Relaxed structures from a DFT study of Co on Mo's site in free-standing monolayer 2H-MoSe2

They can include metastable forms and reference structures, such as a clean host or a free molecule. Learned potentials proposed many of the starting structures, and made any amorphous part.

A slab (CoMo35Se72, charge -2, net moment 3 μB), relaxed in r2SCAN+rVV10:
108
Lattice="19.822 0 0 -9.911 17.1663 0 0 0 19" pbc="T T F"
Se 3.293 1.898 7.85
Se 6.606 1.901 7.846
Se 9.913 1.903 7.846
Se 13.224 1.9 7.846
Se -1.648 4.813 7.823
Se 1.652 4.791 7.835
Se 4.95 4.766 7.847
Se 8.258 4.765 7.846
Se 11.568 4.764 7.847
Se 14.877 4.764 7.846
Se -3.302 7.642 7.843
Se 0.002 7.647 7.843
Se 3.302 7.637 7.841
Se 6.605 7.628 7.846
Se 9.912 7.628 7.847
Se 13.219 7.628 7.846
Se -4.949 10.491 7.841
Se -1.65 10.495 7.841
Se 1.649 10.493 7.841
Se 4.949 10.487 7.841
Se 8.256 10.491 7.848
Se 11.567 10.491 7.847
Se -6.595 13.343 7.84
Se -3.297 13.347 7.844
Se -0.001 13.348 7.841
Se 3.293 13.341 7.843
Se 6.593 13.339 7.839
Se 9.914 13.354 7.845
Se -4.939 16.203 7.837
Se -1.647 16.205 7.841
Se 1.645 16.205 7.843
Se 4.925 16.188 7.828
Se -0.007 1.929 7.877
Se 16.55 1.885 7.866
Se -8.242 16.204 7.856
Se 8.242 16.206 7.879
Mo 1.678 2.913 9.5
Mo 4.955 2.857 9.5
Mo 8.261 2.856 9.5
Mo 11.568 2.854 9.5
Mo 14.874 2.856 9.5
Mo -1.653 2.957 9.5
Mo -3.297 5.742 9.5
Mo -0.001 5.747 9.5
Mo 3.3 5.741 9.5
Mo 6.605 5.721 9.5
Mo 9.913 5.719 9.501
Mo 13.222 5.72 9.5
Mo -4.952 8.588 9.501
Mo -1.65 8.596 9.5
Mo 1.653 8.594 9.5
Mo 4.951 8.585 9.501
Mo 8.258 8.581 9.501
Mo 11.567 8.58 9.501
Mo -6.59 11.438 9.501
Mo -3.297 11.442 9.501
Mo 0 11.445 9.501
Mo 3.297 11.438 9.501
Mo 6.59 11.435 9.501
Mo 9.912 11.442 9.501
Mo -8.239 14.268 9.501
Mo -4.943 14.298 9.501
Mo -1.646 14.3 9.501
Mo 1.644 14.297 9.501
Mo 4.936 14.294 9.501
Mo 8.241 14.254 9.501
Co -9.846 17.131 9.501
Mo 6.542 17.113 9.501
Mo -6.565 17.151 9.5
Mo -3.29 17.153 9.501
Mo -0.001 17.16 9.501
Mo 3.292 17.151 9.501
Se -0.006 1.93 11.124
Se 16.55 1.886 11.135
Se -8.242 16.204 11.145
Se 8.243 16.208 11.123
Se 3.293 1.898 11.15
Se 6.606 1.901 11.154
Se 9.913 1.903 11.155
Se 13.224 1.9 11.155
Se -1.647 4.813 11.177
Se 1.652 4.791 11.165
Se 4.95 4.766 11.153
Se 8.258 4.765 11.155
Se 11.568 4.764 11.154
Se 14.877 4.764 11.154
Se -3.302 7.641 11.158
Se 0.002 7.646 11.158
Se 3.302 7.637 11.16
Se 6.605 7.628 11.155
Se 9.912 7.628 11.155
Se 13.219 7.628 11.155
Se -4.948 10.491 11.161
Se -1.649 10.495 11.16
Se 1.649 10.493 11.16
Se 4.948 10.487 11.161
Se 8.256 10.491 11.155
Se 11.567 10.491 11.155
Se -6.595 13.343 11.162
Se -3.297 13.347 11.158
Se -0.001 13.348 11.16
Se 3.293 13.341 11.159
Se 6.593 13.339 11.164
Se 9.915 13.354 11.157
Se -4.939 16.203 11.164
Se -1.647 16.206 11.16
Se 1.645 16.205 11.159
Se 4.924 16.188 11.174

A slab (CoMo35Se72, charge -2, net moment 5 μB), relaxed in HSE06:
108
Lattice="19.6876 0 0 -9.8438 17.05 0 0 0 19" pbc="T T F"
Se -1.641 4.785 7.835
Se 1.64 4.786 7.834
Se -3.281 7.594 7.848
Se 0 7.604 7.848
Se 3.281 7.594 7.848
Se -4.916 10.419 7.847
Se -1.638 10.427 7.848
Se 1.638 10.427 7.848
Se 4.916 10.419 7.847
Se -6.553 13.248 7.849
Se 6.553 13.248 7.849
Se -3.273 13.255 7.849
Se 0 13.26 7.847
Se 3.274 13.255 7.849
Se 9.844 13.251 7.846
Se -4.892 16.083 7.837
Se -1.634 16.097 7.849
Se 1.634 16.097 7.849
Se 4.893 16.084 7.838
Se 3.252 1.875 7.873
Se 6.555 1.889 7.853
Se 9.843 1.891 7.852
Se 13.132 1.889 7.853
Se 16.433 1.876 7.872
Se 0 1.959 7.863
Se 4.912 4.732 7.853
Se 8.199 4.731 7.854
Se 11.488 4.731 7.853
Se 14.775 4.733 7.853
Se 6.559 7.575 7.852
Se 9.844 7.573 7.852
Se 13.129 7.575 7.852
Se 8.199 10.414 7.853
Se 11.489 10.414 7.853
Se -8.173 16.087 7.866
Se 8.173 16.087 7.866
Mo 4.917 2.837 9.5
Mo 8.201 2.835 9.5
Mo 11.486 2.836 9.5
Mo 14.77 2.838 9.5
Mo -1.648 2.935 9.5
Mo 1.645 2.937 9.5
Mo -3.28 5.71 9.5
Mo 0 5.722 9.5
Mo 3.28 5.71 9.5
Mo 6.557 5.68 9.5
Mo 9.843 5.678 9.5
Mo 13.13 5.68 9.5
Mo -4.919 8.531 9.5
Mo -1.641 8.542 9.5
Mo 1.641 8.542 9.5
Mo 4.919 8.531 9.5
Mo 8.201 8.518 9.5
Mo 11.487 8.518 9.5
Mo -6.546 11.355 9.5
Mo -3.276 11.364 9.5
Mo 0 11.371 9.5
Mo 3.276 11.365 9.5
Mo 6.546 11.355 9.5
Mo 9.844 11.357 9.5
Mo -4.904 14.2 9.5
Mo -1.634 14.203 9.5
Mo 1.634 14.203 9.5
Mo 4.904 14.2 9.5
Mo 8.198 14.154 9.5
Mo 11.489 14.153 9.5
Mo -6.507 16.997 9.5
Mo -3.267 17.038 9.5
Mo 0 17.045 9.5
Mo 3.267 17.038 9.5
Mo 6.509 17 9.5
Co 9.84 17.048 9.5
Se 3.252 1.875 11.127
Se 6.555 1.889 11.147
Se 9.843 1.891 11.148
Se 13.132 1.889 11.147
Se 16.433 1.876 11.128
Se 0 1.959 11.137
Se 4.912 4.732 11.147
Se 8.199 4.731 11.147
Se 11.488 4.731 11.147
Se 14.775 4.733 11.147
Se 6.559 7.575 11.148
Se 9.844 7.573 11.148
Se 13.129 7.575 11.148
Se 8.199 10.414 11.147
Se 11.489 10.414 11.147
Se -8.173 16.087 11.134
Se 8.173 16.087 11.134
Se -1.641 4.785 11.165
Se 1.64 4.786 11.166
Se -3.281 7.594 11.152
Se 0 7.604 11.152
Se 3.281 7.594 11.152
Se -4.916 10.419 11.153
Se -1.638 10.427 11.152
Se 1.638 10.427 11.153
Se 4.916 10.419 11.153
Se -6.553 13.248 11.151
Se 6.553 13.248 11.151
Se -3.273 13.255 11.151
Se 0 13.26 11.153
Se 3.274 13.255 11.151
Se 9.844 13.251 11.154
Se -4.892 16.083 11.163
Se -1.634 16.097 11.151
Se 1.634 16.097 11.151
Se 4.893 16.084 11.162

A slab (CoMo35Se72, charge -2, net moment 1 μB), relaxed in HSE06:
108
Lattice="19.6876 0 0 -9.8438 17.05 0 0 0 19" pbc="T T F"
Se 8.078 16.028 7.649
Se 13.102 1.892 7.748
Se 16.39 1.904 7.704
Se 0.013 1.957 7.698
Se -1.643 4.792 7.712
Se 1.66 4.781 7.732
Se 14.758 4.756 7.749
Se 6.524 13.22 7.739
Se 4.846 16.074 7.71
Se 3.305 1.832 7.839
Se 6.558 1.877 7.818
Se 9.827 1.891 7.785
Se 4.921 4.724 7.802
Se 8.196 4.733 7.795
Se 11.474 4.743 7.775
Se -3.286 7.602 7.765
Se 0.002 7.601 7.763
Se 3.288 7.59 7.776
Se 6.566 7.58 7.79
Se 9.843 7.588 7.794
Se 13.119 7.596 7.783
Se -4.922 10.438 7.8
Se -1.646 10.433 7.781
Se 1.633 10.422 7.772
Se 4.916 10.411 7.777
Se 8.219 10.434 7.799
Se 11.491 10.441 7.813
Se 3.253 13.244 7.76
Se -3.291 13.268 7.82
Se -0.017 13.258 7.782
Se 9.907 13.307 7.844
Se -1.652 16.093 7.8
Se 1.609 16.093 7.764
Se -6.571 13.303 7.869
Se -4.941 16.093 7.86
Se -8.407 16.236 8.158
Co 19.146 0.239 9.147
Mo -1.64 2.898 9.33
Mo 6.489 17.017 9.324
Mo 8.206 2.84 9.448
Mo 11.483 2.841 9.416
Mo 14.76 2.843 9.372
Mo 1.692 2.926 9.395
Mo -3.276 5.696 9.395
Mo -0.003 5.698 9.394
Mo 3.271 5.708 9.427
Mo 6.561 5.691 9.442
Mo 9.842 5.687 9.435
Mo 13.125 5.688 9.415
Mo -4.918 8.528 9.431
Mo -1.641 8.534 9.419
Mo 1.642 8.535 9.421
Mo 4.919 8.53 9.433
Mo 8.201 8.532 9.441
Mo 11.485 8.531 9.444
Mo 0.001 11.364 9.431
Mo 3.272 11.362 9.422
Mo 6.545 11.363 9.428
Mo 8.144 14.147 9.391
Mo 1.631 14.203 9.42
Mo 4.895 14.199 9.393
Mo 0 17.043 9.434
Mo 3.26 17.04 9.396
Mo 4.931 2.842 9.466
Mo -6.544 11.36 9.471
Mo -3.27 11.362 9.452
Mo 9.848 11.377 9.464
Mo -4.896 14.196 9.511
Mo -1.63 14.201 9.454
Mo -3.254 17.031 9.475
Mo -8.159 14.195 9.593
Mo -6.487 17.041 9.584
Se 0.019 1.75 10.848
Se 8.255 16.132 10.882
Se 13.144 1.891 11.041
Se 16.431 1.876 10.975
Se -1.633 4.718 11.036
Se 14.78 4.721 11.039
Se 4.92 16.102 11.034
Se 3.262 1.943 11.125
Se 6.574 1.896 11.11
Se 9.858 1.894 11.081
Se 8.204 4.741 11.089
Se 11.494 4.733 11.069
Se 1.621 4.763 11.077
Se 4.911 4.756 11.088
Se -3.273 7.566 11.065
Se -0.003 7.574 11.058
Se 3.274 7.589 11.08
Se 6.558 7.585 11.087
Se 9.842 7.579 11.087
Se 13.132 7.569 11.078
Se -4.903 10.4 11.102
Se -1.627 10.407 11.086
Se 1.641 10.418 11.078
Se 4.91 10.422 11.08
Se 8.189 10.427 11.09
Se 11.485 10.417 11.108
Se -3.243 13.238 11.123
Se 0.016 13.252 11.087
Se 3.276 13.262 11.062
Se 6.521 13.266 11.069
Se 9.793 13.281 11.121
Se -1.609 16.093 11.109
Se 1.65 16.099 11.069
Se -6.508 13.215 11.175
Se -4.844 16.082 11.184
Se -8.011 16.001 11.351

A slab (CoMo35Se72, charge -2, net moment 3 μB), relaxed in HSE06:
108
Lattice="19.6876 0 0 -9.8438 17.05 0 0 0 19" pbc="T T F"
Se -1.641 4.773 7.84
Se 1.64 4.794 7.828
Se -3.279 7.59 7.847
Se -0.001 7.601 7.848
Se 3.281 7.594 7.848
Se -4.911 10.415 7.847
Se -1.635 10.424 7.847
Se 1.639 10.426 7.847
Se 4.914 10.417 7.847
Se -6.537 13.241 7.843
Se -3.264 13.25 7.848
Se 6.542 13.242 7.844
Se 0.003 13.258 7.847
Se 3.272 13.256 7.849
Se -4.877 16.075 7.832
Se -1.629 16.095 7.849
Se 1.634 16.097 7.847
Se 4.892 16.09 7.842
Se 3.247 1.871 7.88
Se 6.555 1.888 7.853
Se 9.842 1.892 7.852
Se 13.126 1.891 7.853
Se 16.419 1.882 7.862
Se 0.01 1.952 7.868
Se 4.913 4.733 7.853
Se 8.199 4.733 7.854
Se 11.486 4.734 7.853
Se 14.772 4.736 7.854
Se 6.56 7.576 7.852
Se 9.844 7.576 7.853
Se 13.128 7.577 7.853
Se 8.2 10.418 7.853
Se 11.489 10.419 7.854
Se 9.84 13.265 7.856
Se -8.154 16.084 7.87
Se 8.157 16.078 7.855
Mo 4.917 2.839 9.5
Mo 8.2 2.836 9.5
Mo 11.483 2.839 9.5
Mo 14.765 2.84 9.5
Mo -1.666 2.916 9.5
Mo 1.638 2.957 9.5
Mo -3.28 5.709 9.5
Mo 0.003 5.72 9.5
Mo 3.28 5.71 9.5
Mo 6.557 5.682 9.5
Mo 9.843 5.681 9.5
Mo 13.128 5.683 9.5
Mo -4.916 8.528 9.5
Mo -1.641 8.539 9.5
Mo 1.641 8.541 9.5
Mo 4.919 8.53 9.5
Mo 8.201 8.521 9.5
Mo 11.487 8.522 9.5
Mo -6.54 11.353 9.5
Mo -3.271 11.36 9.5
Mo 0.002 11.369 9.5
Mo 3.275 11.364 9.5
Mo 6.544 11.354 9.5
Mo 9.843 11.361 9.5
Mo -8.168 14.146 9.5
Mo -4.892 14.194 9.5
Mo -1.629 14.2 9.5
Mo 1.635 14.203 9.5
Mo 4.903 14.198 9.5
Mo 8.166 14.166 9.5
Mo -6.48 16.987 9.5
Mo -3.262 17.035 9.5
Mo 0.002 17.045 9.5
Mo 3.263 17.039 9.5
Mo 6.509 17.022 9.5
Co 9.768 17.011 9.501
Se 3.247 1.871 11.12
Se 6.555 1.888 11.147
Se 9.842 1.892 11.148
Se 13.126 1.891 11.147
Se 16.419 1.882 11.138
Se 0.01 1.951 11.131
Se 4.913 4.733 11.147
Se 8.199 4.733 11.146
Se 11.486 4.734 11.147
Se 14.772 4.736 11.147
Se 6.56 7.576 11.148
Se 9.844 7.577 11.148
Se 13.128 7.577 11.148
Se 8.2 10.418 11.147
Se 11.489 10.42 11.146
Se 9.84 13.265 11.144
Se -8.154 16.083 11.131
Se 8.157 16.077 11.145
Se -1.641 4.773 11.161
Se 1.64 4.794 11.172
Se -3.279 7.59 11.153
Se -0.001 7.601 11.152
Se 3.281 7.594 11.152
Se -4.911 10.415 11.154
Se -1.635 10.424 11.153
Se 1.639 10.426 11.153
Se 4.914 10.417 11.153
Se -6.538 13.241 11.157
Se -3.265 13.25 11.152
Se 6.542 13.241 11.156
Se 0.003 13.258 11.153
Se 3.272 13.256 11.151
Se -4.877 16.075 11.168
Se -1.629 16.095 11.151
Se 1.634 16.097 11.153
Se 4.892 16.09 11.158

A slab (CoMo35Se72, charge +2, net moment 1 μB), relaxed in HSE06:
108
Lattice="19.6876 0 0 -9.8438 17.05 0 0 0 19" pbc="T T F"
Se 3.325 1.921 7.839
Se 6.587 1.903 7.847
Se 9.852 1.9 7.845
Se 13.122 1.897 7.844
Se 16.408 1.891 7.843
Se -1.629 4.729 7.837
Se 8.215 4.744 7.847
Se 11.489 4.74 7.847
Se 14.766 4.733 7.85
Se 1.648 4.751 7.824
Se 4.94 4.755 7.847
Se 3.285 7.579 7.847
Se 6.57 7.584 7.845
Se 9.849 7.582 7.847
Se 13.124 7.579 7.845
Se -1.648 10.417 7.847
Se 1.633 10.414 7.848
Se 4.917 10.413 7.848
Se 8.203 10.418 7.844
Se 11.48 10.424 7.85
Se 6.531 13.241 7.838
Se -6.564 13.277 7.836
Se -0.009 13.259 7.848
Se 3.264 13.252 7.846
Se 9.84 13.267 7.844
Se -4.907 16.104 7.824
Se -1.639 16.108 7.847
Se 1.631 16.103 7.848
Se 4.888 16.088 7.838
Se -3.285 7.571 7.851
Se -0.002 7.571 7.854
Se -4.931 10.422 7.851
Se -3.289 13.265 7.854
Se 8.172 16.086 7.895
Se 0.032 1.793 7.96
Se -8.275 16.182 7.96
Mo 3.365 0.04 9.5
Mo 6.564 0.005 9.5
Mo 9.843 0.007 9.5
Mo 13.118 0.004 9.5
Mo 8.219 2.849 9.5
Mo 11.49 2.844 9.5
Mo 14.765 2.833 9.5
Mo 1.715 2.896 9.5
Mo 4.952 2.861 9.5
Mo 18.034 2.856 9.5
Mo -3.272 5.667 9.5
Mo 0.006 5.661 9.5
Mo 3.285 5.684 9.5
Mo 6.576 5.695 9.5
Mo 9.852 5.689 9.5
Mo 13.129 5.687 9.5
Mo -1.646 8.521 9.5
Mo 1.643 8.52 9.5
Mo 4.926 8.522 9.5
Mo 8.207 8.531 9.5
Mo 11.488 8.529 9.5
Mo 14.759 8.522 9.5
Mo -6.573 11.386 9.5
Mo -3.289 11.366 9.5
Mo -0.008 11.363 9.5
Mo 3.275 11.362 9.5
Mo 6.562 11.36 9.5
Mo 9.834 11.373 9.5
Mo -4.939 14.227 9.5
Mo -1.645 14.215 9.5
Mo 1.632 14.207 9.5
Mo 4.904 14.199 9.5
Mo 8.161 14.182 9.5
Mo 11.49 14.192 9.5
Mo 6.518 17.03 9.5
Co 9.68 16.955 9.5
Se 0.032 1.793 11.04
Se -8.275 16.182 11.04
Se -3.285 7.571 11.15
Se -0.002 7.571 11.146
Se -4.931 10.423 11.149
Se -3.289 13.265 11.146
Se 8.172 16.086 11.105
Se 3.325 1.921 11.161
Se 6.587 1.903 11.153
Se 9.852 1.9 11.155
Se 13.122 1.897 11.156
Se 16.408 1.891 11.157
Se -1.629 4.729 11.163
Se 8.215 4.744 11.153
Se 11.489 4.74 11.153
Se 14.766 4.733 11.15
Se 1.648 4.751 11.176
Se 4.94 4.755 11.153
Se 3.285 7.579 11.153
Se 6.57 7.584 11.155
Se 9.849 7.582 11.153
Se 13.124 7.579 11.156
Se -1.648 10.417 11.153
Se 1.633 10.414 11.152
Se 4.917 10.413 11.152
Se 8.203 10.418 11.156
Se 11.48 10.424 11.15
Se 6.531 13.241 11.162
Se -6.564 13.277 11.164
Se -0.009 13.259 11.152
Se 3.264 13.252 11.154
Se 9.84 13.267 11.157
Se -4.907 16.104 11.176
Se -1.639 16.108 11.153
Se 1.631 16.103 11.152
Se 4.888 16.088 11.162

A slab (CoMo35Se72, charge +1), relaxed in HSE06:
108
Lattice="19.6876 0 0 -9.8438 17.05 0 0 0 19" pbc="T T F"
Se 3.268 1.875 7.844
Se 6.558 1.891 7.844
Se 9.828 1.898 7.845
Se 13.086 1.904 7.849
Se 16.322 1.943 7.82
Se -1.659 4.722 7.831
Se 1.614 4.696 7.842
Se 4.911 4.724 7.85
Se 8.19 4.741 7.847
Se 11.464 4.748 7.846
Se 14.738 4.766 7.85
Se -3.283 7.575 7.846
Se 6.558 7.581 7.846
Se 9.834 7.588 7.849
Se 13.114 7.59 7.847
Se -4.91 10.409 7.849
Se -1.627 10.408 7.849
Se 1.654 10.413 7.849
Se 11.485 10.425 7.847
Se -6.52 13.233 7.842
Se -3.254 13.245 7.846
Se 0.018 13.255 7.849
Se 6.585 13.304 7.846
Se 9.854 13.281 7.848
Se -4.877 16.079 7.84
Se -1.626 16.097 7.847
Se 1.643 16.105 7.845
Se 4.926 16.125 7.833
Se 0 7.556 7.856
Se 3.28 7.561 7.853
Se 4.937 10.431 7.855
Se 8.209 10.436 7.853
Se 3.301 13.273 7.857
Se -8.146 16.069 7.889
Se -0.064 1.718 7.982
Se 8.323 16.244 7.983
Mo 9.846 0.002 9.498
Mo 13.118 0.002 9.5
Mo 16.334 0.111 9.501
Mo 1.626 2.813 9.499
Mo 4.913 2.824 9.498
Mo 8.188 2.843 9.497
Mo 17.914 2.849 9.5
Mo 11.455 2.854 9.498
Mo 14.716 2.87 9.499
Mo -0.012 5.644 9.499
Mo -3.286 5.689 9.499
Mo 3.261 5.652 9.498
Mo 6.55 5.685 9.498
Mo 9.827 5.693 9.498
Mo 13.1 5.703 9.499
Mo -1.642 8.514 9.499
Mo 1.644 8.514 9.499
Mo 4.925 8.523 9.5
Mo 8.196 8.535 9.5
Mo 11.476 8.538 9.5
Mo 14.765 8.522 9.5
Mo -6.553 11.356 9.501
Mo -3.267 11.357 9.5
Mo 0.014 11.359 9.5
Mo 3.293 11.37 9.5
Mo 6.58 11.4 9.502
Mo 9.855 11.383 9.502
Mo -8.147 14.182 9.502
Mo -4.89 14.19 9.5
Mo -1.625 14.201 9.499
Mo 1.65 14.216 9.5
Mo 4.95 14.238 9.501
Mo 8.221 14.235 9.503
Co -9.607 16.913 9.502
Mo -6.512 17.014 9.5
Mo -3.267 17.047 9.498
Se -0.063 1.72 11.018
Se 8.323 16.246 11.021
Se 13.085 1.905 11.148
Se 4.911 4.724 11.146
Se 8.189 4.74 11.149
Se 14.738 4.766 11.148
Se 0 7.555 11.142
Se 3.279 7.56 11.145
Se 4.936 10.429 11.146
Se 8.208 10.434 11.15
Se 3.3 13.273 11.144
Se -8.145 16.07 11.114
Se 3.269 1.876 11.153
Se 6.558 1.892 11.152
Se 9.827 1.898 11.15
Se 16.321 1.944 11.18
Se -1.659 4.722 11.167
Se 1.614 4.696 11.155
Se 11.463 4.748 11.151
Se -3.283 7.575 11.153
Se 6.558 7.58 11.152
Se 9.834 7.586 11.15
Se 13.114 7.589 11.152
Se -4.909 10.409 11.152
Se -1.627 10.407 11.15
Se 1.653 10.412 11.15
Se 11.486 10.424 11.155
Se -6.519 13.233 11.161
Se -3.253 13.245 11.154
Se 0.017 13.255 11.15
Se 6.584 13.304 11.159
Se 9.854 13.281 11.157
Se -4.875 16.08 11.159
Se -1.626 16.098 11.15
Se 1.642 16.106 11.153
Se 4.924 16.126 11.168

A slab (CoMo35Se72, charge +2, net moment 1 μB), relaxed in rev-vdW-DF2:
108
Lattice="19.8217 0 0 -9.9108 17.1661 0 0 0 19" pbc="T T F"
Se 3.307 1.902 7.815
Se 6.611 1.909 7.822
Se 9.905 1.911 7.822
Se 13.196 1.914 7.825
Se 16.479 1.93 7.807
Se 1.64 4.749 7.817
Se -1.655 4.769 7.804
Se 4.957 4.763 7.826
Se 8.257 4.77 7.824
Se 11.554 4.774 7.824
Se 14.851 4.781 7.825
Se -3.306 7.624 7.827
Se 0.002 7.618 7.831
Se 3.308 7.617 7.829
Se 6.61 7.628 7.822
Se 9.908 7.63 7.824
Se 13.208 7.632 7.822
Se -4.954 10.485 7.827
Se -1.646 10.484 7.827
Se 1.66 10.485 7.827
Se 4.968 10.493 7.829
Se 8.264 10.491 7.826
Se 11.563 10.486 7.823
Se -6.586 13.34 7.815
Se -3.292 13.345 7.825
Se 0.008 13.35 7.826
Se 3.315 13.355 7.831
Se 6.618 13.371 7.817
Se 9.917 13.351 7.815
Se -4.934 16.2 7.815
Se -1.646 16.214 7.827
Se 1.655 16.217 7.826
Se 4.952 16.215 7.804
Se -0.031 1.798 7.935
Se -8.266 16.217 7.891
Se 8.339 16.294 7.935
Mo 6.608 0.004 9.5
Mo 9.913 0.007 9.5
Mo 13.222 0.005 9.5
Mo 16.452 0.051 9.5
Mo 1.669 2.854 9.5
Mo 4.956 2.852 9.5
Mo 8.256 2.862 9.5
Mo 11.55 2.866 9.5
Mo 14.844 2.874 9.5
Mo 18.092 2.893 9.5
Mo -0.006 5.694 9.5
Mo 3.297 5.699 9.5
Mo 6.606 5.723 9.5
Mo 9.906 5.725 9.5
Mo 13.204 5.73 9.5
Mo 16.518 5.713 9.5
Mo -1.653 8.575 9.5
Mo 1.658 8.574 9.5
Mo 4.964 8.578 9.5
Mo 8.258 8.584 9.5
Mo 11.56 8.585 9.5
Mo 14.861 8.578 9.5
Mo -3.301 11.439 9.5
Mo 0.007 11.44 9.5
Mo 3.314 11.443 9.5
Mo 9.919 11.449 9.5
Mo 13.211 11.441 9.5
Mo 6.624 11.461 9.5
Mo -8.236 14.276 9.5
Mo -4.948 14.301 9.5
Mo -1.646 14.305 9.5
Mo 1.658 14.311 9.5
Mo 4.977 14.325 9.5
Mo 8.274 14.294 9.5
Co -9.791 17.097 9.5
Mo -6.57 17.161 9.5
Se -0.031 1.798 11.064
Se -8.266 16.217 11.109
Se 8.339 16.294 11.065
Se 3.307 1.902 11.184
Se 6.611 1.909 11.177
Se 9.905 1.911 11.178
Se 13.195 1.914 11.175
Se 16.479 1.93 11.193
Se 1.64 4.749 11.183
Se -1.655 4.769 11.196
Se 4.957 4.763 11.174
Se 8.257 4.77 11.175
Se 11.554 4.774 11.176
Se 14.851 4.781 11.175
Se -3.306 7.624 11.174
Se 0.002 7.618 11.169
Se 3.308 7.617 11.171
Se 6.61 7.628 11.178
Se 9.908 7.63 11.176
Se 13.208 7.632 11.178
Se -4.954 10.485 11.174
Se -1.646 10.484 11.174
Se 1.66 10.485 11.174
Se 4.968 10.493 11.171
Se 8.264 10.491 11.174
Se 11.563 10.486 11.177
Se -6.586 13.34 11.185
Se -3.292 13.345 11.175
Se 0.008 13.35 11.174
Se 3.315 13.355 11.169
Se 6.618 13.372 11.183
Se 9.917 13.351 11.185
Se -4.934 16.2 11.185
Se -1.646 16.214 11.173
Se 1.655 16.218 11.173
Se 4.952 16.215 11.196

A slab (CoMo35Se72, charge +1), relaxed in r2SCAN+rVV10:
108
Lattice="19.822 0 0 -9.911 17.1663 0 0 0 19" pbc="T T F"
Se 3.323 1.927 7.832
Se 6.617 1.908 7.843
Se 9.917 1.906 7.84
Se 13.221 1.904 7.842
Se 16.531 1.899 7.839
Se -1.643 4.775 7.833
Se 1.656 4.794 7.823
Se 4.965 4.777 7.842
Se 8.266 4.767 7.842
Se 11.569 4.764 7.842
Se 14.872 4.763 7.842
Se -3.305 7.628 7.843
Se -0.002 7.635 7.844
Se 3.306 7.634 7.841
Se 6.61 7.627 7.84
Se 9.915 7.623 7.842
Se 13.217 7.623 7.84
Se -4.962 10.492 7.843
Se -1.658 10.494 7.842
Se 1.647 10.492 7.842
Se 4.952 10.485 7.841
Se 8.255 10.476 7.842
Se 11.567 10.48 7.843
Se 3.297 13.349 7.844
Se 6.586 13.334 7.823
Se 9.903 13.324 7.832
Se -6.615 13.362 7.824
Se -3.316 13.358 7.849
Se -0.007 13.354 7.842
Se -4.969 16.213 7.824
Se -1.658 16.216 7.843
Se 1.651 16.213 7.843
Se 4.954 16.2 7.833
Se 0.023 1.866 7.927
Se 8.306 16.211 7.927
Se -8.401 16.294 7.979
Mo 3.348 0.035 9.5
Mo 9.91 0.002 9.5
Co 19.684 0.078 9.5
Mo -1.653 2.885 9.5
Mo 1.712 2.92 9.5
Mo 4.969 2.87 9.5
Mo 8.268 2.86 9.5
Mo 11.569 2.857 9.5
Mo 14.876 2.854 9.5
Mo -3.297 5.716 9.5
Mo 0.005 5.721 9.5
Mo 3.305 5.727 9.5
Mo 6.614 5.724 9.5
Mo 9.917 5.717 9.5
Mo 13.221 5.717 9.5
Mo -1.656 8.586 9.5
Mo 1.653 8.586 9.5
Mo 4.959 8.58 9.5
Mo 8.26 8.575 9.5
Mo 11.567 8.575 9.5
Mo 14.863 8.581 9.5
Mo -3.312 11.445 9.5
Mo -0.005 11.446 9.5
Mo 3.301 11.44 9.5
Mo 6.602 11.439 9.5
Mo 9.909 11.426 9.5
Mo -6.613 11.454 9.5
Mo 8.238 14.222 9.5
Mo 11.554 14.248 9.5
Mo -4.982 14.32 9.5
Mo -1.657 14.31 9.5
Mo 1.647 14.306 9.5
Mo 4.958 14.3 9.5
Mo -3.316 17.164 9.5
Mo 3.311 17.162 9.5
Mo 6.585 17.154 9.5
Se -8.401 16.294 11.021
Se 0.023 1.866 11.073
Se 8.306 16.211 11.074
Se 3.323 1.927 11.168
Se 6.617 1.908 11.157
Se 9.917 1.906 11.16
Se 13.221 1.904 11.158
Se 16.531 1.899 11.161
Se -1.643 4.775 11.167
Se 1.656 4.794 11.177
Se 4.965 4.777 11.158
Se 8.266 4.767 11.158
Se 11.569 4.764 11.158
Se 14.872 4.763 11.158
Se -3.305 7.628 11.157
Se -0.002 7.635 11.156
Se 3.306 7.634 11.159
Se 6.61 7.627 11.16
Se 9.915 7.623 11.158
Se 13.218 7.623 11.16
Se -4.962 10.492 11.157
Se -1.658 10.494 11.158
Se 1.647 10.492 11.158
Se 4.952 10.485 11.159
Se 8.255 10.476 11.158
Se 11.567 10.48 11.157
Se 3.297 13.348 11.156
Se 6.586 13.334 11.177
Se 9.903 13.324 11.168
Se -6.615 13.362 11.176
Se -3.316 13.358 11.151
Se -0.007 13.354 11.158
Se -4.969 16.213 11.176
Se -1.658 16.216 11.157
Se 1.651 16.213 11.157
Se 4.954 16.2 11.167
